Relaxed structures: R-3m RbLaS2(10-11) on I4/mmm Bi2O2Se(103)

2 cells of RbLaS2(10-11) on 2 of Bi2O2Se(103), with [01-1-1] along [010]; the film is strained by +2.6% and −3.5% in the plane and +0.5% along its normal. The learned potential PET-MAD placed the film on the substrate, for up to three pairs of terminations. DFT then relaxed up to 6 Å on each side of the interface, with the rest of the substrate held and the rest of the film rigid, and the same atoms of each slab alone.

The strained slab of R-3m RbLaS2(10-11) alone (10 La, 10 Rb and 20 S atoms), relaxed in r2SCAN+rVV10:
40
Lattice="-7.769 0 0 -1.9422 -8.4443 0 0 0 32" pbc="T T F"
Rb -6.825 -7.816 6.78
S -4.148 -6.337 7.679
S -3.243 -1.991 7.743
La -2.349 -4.452 8.724
La -1.296 -0.29 8.796
S -8.763 -7.033 9.55
S -7.88 -2.832 9.626
Rb -6.024 -5.547 10.345
Rb -5.065 -1.442 10.439
S -3.218 -4.249 11.384
S -2.245 -0.001 11.407
La -2.002 -6.759 12.313
La -1.054 -2.542 12.325
S -7.684 -5.039 13.297
S -6.713 -0.817 13.297
Rb -5.867 -7.862 14.157
Rb -4.896 -3.64 14.157
S -3.074 -6.468 15.015
S -2.103 -2.245 15.015
La -8.739 -4.78 16.002
La -7.768 -0.558 16.002
S -7.604 -7.314 16.987
S -6.633 -3.092 16.987
Rb -4.816 -5.915 17.847
Rb -3.845 -1.693 17.847
S -2.023 -4.52 18.704
S -1.052 -0.298 18.704
La -8.659 -7.055 19.692
La -7.688 -2.833 19.692
S -6.472 -5.362 20.6
S -5.508 -1.123 20.624
Rb -4.645 -8.243 21.641
Rb -3.657 -3.925 21.56
S -1.889 -6.78 22.428
S -0.85 -2.536 22.387
La -7.424 -5.079 23.202
La -6.369 -0.917 23.277
S -5.484 -3.377 24.246
S -6.525 -7.475 24.308
Rb -3.835 -5.994 25.192
